Relaxed structures: K2Cd3SnP4

Films of K2Cd3SnP4 with (010) faces were cut to different thicknesses. Each has the bulk's composition, and bare surfaces. Indices refer to the conventional cell of the ordered crystal (Cm). On the hexagonal axes of the simpler crystal in which Cd and Sn aren't told apart, (010) is of the type {11-20}. The in-plane lattice was held at the bulk's, and all atoms relaxed.

K2Cd3SnP4 (Cm), relaxed in PBEsol:
{"group": "Cm", "cell": {"a": 17.563, "b": 4.281, "c": 7.418, "beta": 114.92}, "sites": [["Cd", "2a", 0.1703, 0, 0.8272], ["Cd", "2a", 0.1713, 0.5, 0.3558], ["Cd", "2a", 0.2988, 0, 0.6243], ["K", "2a", 0.0007, 0, 0.9993], ["K", "2a", 0.4969, 0, 0.5061], ["P", "2a", 0.1268, 0, 0.4615], ["P", "2a", 0.1488, 0.5, 0.9891], ["P", "2a", 0.3579, 0, 0.0273], ["P", "2a", 0.3602, 0.5, 0.5329], ["Sn", "2a", 0.3093, 0.5, 0.1574]]}

The (010) surface of K2Cd3SnP4 (Cm), 4.3 Å film, relaxed in r2SCAN:
20
Lattice="16.1138 0.0136 0 -0.0025 7.4981 0 0 0 15.1409" pbc="T T F"
K 0.512 3.665 4.92
K 8.417 4.049 5.908
P 5.712 6.435 6.162
P 1.644 1.106 6.374
P 13.15 6.288 6.431
Cd 3.227 6.672 6.724
Cd 13.693 0.987 7.296
Cd 6.7 0.897 7.379
P 9.54 1.19 7.373
Sn 10.855 6.563 7.524
Sn 2.799 2.807 7.616
Cd 5.634 4.729 7.845
Cd 14.756 4.653 7.762
P 1.482 4.933 7.768
Cd 11.285 2.929 8.417
P 5.095 2.532 8.71
P 9.699 4.862 8.767
P 13.771 2.692 8.979
K 0.361 0.293 9.233
K 8.568 7.421 10.221

The (010) surface of K2Cd3SnP4 (Cm), 4.3 Å film, relaxed in PBEsol:
20
Lattice="15.9278 0.0003 0 -0.0086 7.4182 0 0 0 15.1409" pbc="T T F"
K 0.517 3.599 4.959
K 8.315 3.991 5.903
P 5.645 6.386 6.152
P 1.595 1.068 6.404
P 13.017 6.222 6.406
Cd 3.183 6.584 6.727
Cd 13.539 0.976 7.315
Cd 6.629 0.899 7.397
P 9.407 1.185 7.378
Sn 10.725 6.478 7.498
Sn 2.765 2.768 7.643
Cd 14.589 4.608 7.743
Cd 5.571 4.685 7.825
P 1.438 4.894 7.763
Cd 11.151 2.875 8.413
P 5.057 2.513 8.735
P 9.555 4.778 8.737
P 13.613 2.678 8.989
K 0.356 0.282 9.238
K 8.476 7.308 10.181

The (010) surface of K2Cd3SnP4 (Cm), 6.4 Å film, relaxed in r2SCAN:
30
Lattice="16.1138 0.0136 0 -0.0025 7.4981 0 0 0 17.2817" pbc="T T F"
K 7.971 3.752 6.124
K 0.163 3.673 6.191
P 10.55 1.366 6.349
P 5.775 6.158 6.265
P 13.579 6.248 6.369
P 2.582 1.349 6.478
Cd 5.219 1.055 6.672
Sn 11.14 6.441 6.703
Cd 13.12 1.25 6.917
Cd 3.26 6.36 6.993
K 0.198 0.054 8.641
K 8.087 0.184 8.641
Cd 10.802 2.506 8.641
Sn 3.105 2.559 8.641
P 14.353 2.61 8.641
P 5.748 2.681 8.641
P 1.987 4.856 8.641
P 10.125 5.042 8.641
Cd 13.528 4.991 8.641
Cd 5.703 5.268 8.641
Cd 3.26 6.36 10.289
Cd 13.12 1.25 10.365
Cd 5.219 1.055 10.61
Sn 11.14 6.441 10.579
P 2.582 1.349 10.804
P 10.55 1.366 10.933
P 13.579 6.248 10.912
P 5.775 6.158 11.017
K 0.163 3.673 11.091
K 7.971 3.752 11.158

The (010) surface of K2Cd3SnP4 (Cm), 6.4 Å film, relaxed in PBEsol:
30
Lattice="15.9278 0.0003 0 -0.0086 7.4182 0 0 0 17.2817" pbc="T T F"
K 0.15 3.635 6.208
K 7.868 3.705 6.174
P 10.444 1.363 6.349
P 5.68 6.078 6.266
P 13.448 6.165 6.367
P 2.548 1.322 6.469
Cd 5.164 1.047 6.693
Sn 11.002 6.349 6.703
Cd 12.985 1.211 6.929
Cd 3.198 6.283 7.014
K 0.191 0.065 8.641
K 8.014 0.183 8.641
Sn 3.063 2.514 8.641
Cd 10.734 2.457 8.641
P 14.178 2.598 8.641
P 5.7 2.664 8.641
P 1.924 4.797 8.641
P 10.002 4.95 8.641
Cd 13.334 4.963 8.641
Cd 5.613 5.238 8.641
Cd 3.198 6.283 10.268
Cd 12.985 1.211 10.352
Cd 5.164 1.047 10.588
Sn 11.002 6.349 10.579
P 2.548 1.322 10.813
P 10.444 1.363 10.933
P 13.448 6.165 10.915
P 5.68 6.078 11.016
K 0.15 3.635 11.074
K 7.868 3.705 11.108

The (010) surface of K2Cd3SnP4 (Cm), 8.6 Å film, relaxed in r2SCAN:
40
Lattice="16.1138 0.0136 0 -0.0025 7.4981 0 0 0 19.4226" pbc="T T F"
K 0.136 3.677 6.247
K 8.024 3.728 6.231
P 13.576 6.212 6.231
P 5.758 6.164 6.255
P 10.532 1.3 6.423
P 2.484 1.316 6.613
Cd 5.122 1.052 6.712
Cd 13.142 1.222 6.692
Sn 11.193 6.463 6.834
Cd 3.288 6.298 7.02
K 0.052 0.048 8.43
K 8.086 0.157 8.4
Cd 13.6 5.056 8.549
P 14.049 2.597 8.565
P 10.226 5.009 8.644
Cd 5.687 5.221 8.595
Sn 3.053 2.615 8.682
P 5.653 2.646 8.697
P 1.999 4.923 8.69
Cd 11.244 2.502 8.789
Cd 3.185 6.245 10.634
P 10.057 1.181 10.732
Sn 11.109 6.371 10.74
P 13.709 6.402 10.725
P 2.17 1.254 10.779
Cd 13.745 1.479 10.827
Cd 5.545 1.3 10.874
P 5.991 6.34 10.858
K 8.107 3.803 10.993
K 0.028 3.899 11.022
Cd 11.346 2.556 12.402
Sn 3.137 2.707 12.589
Cd 13.177 4.808 12.711
Cd 5.084 4.964 12.73
P 10.539 5.072 12.81
P 2.474 5.042 13
P 13.816 2.422 13.167
P 5.52 2.456 13.191
K 8.192 7.433 13.175
K 16.08 7.484 13.192

The (010) surface of K2Cd3SnP4 (Cm), 8.6 Å film, relaxed in PBEsol:
40
Lattice="15.9278 0.0003 0 -0.0086 7.4182 0 0 0 19.4226" pbc="T T F"
P 13.437 6.133 6.241
K 0.132 3.643 6.291
K 7.913 3.676 6.284
P 5.682 6.09 6.269
P 10.416 1.306 6.445
P 2.45 1.292 6.616
Cd 5.066 1.044 6.737
Cd 13 1.19 6.729
Sn 11.047 6.374 6.835
Cd 3.234 6.229 7.049
K 0.051 0.046 8.443
K 7.998 0.15 8.404
P 13.913 2.567 8.578
Cd 13.404 5 8.553
Cd 5.595 5.171 8.605
Sn 3.019 2.578 8.696
P 5.61 2.619 8.707
P 1.955 4.876 8.711
P 10.098 4.916 8.65
Cd 11.132 2.459 8.797
Cd 3.164 6.167 10.626
P 9.923 1.167 10.711
Sn 10.978 6.287 10.726
P 13.57 6.328 10.716
P 2.139 1.207 10.772
Cd 13.563 1.462 10.817
P 5.944 6.276 10.844
Cd 5.445 1.29 10.87
K 8.011 3.756 10.979
K 0.03 3.859 11.019
Cd 11.202 2.52 12.373
Sn 3.088 2.665 12.587
Cd 13.026 4.753 12.686
Cd 5.032 4.899 12.693
P 10.409 5.001 12.807
P 2.448 5.015 12.978
K 8.091 7.352 13.132
K 15.873 7.386 13.138
P 5.477 2.424 13.182
P 13.65 2.381 13.153
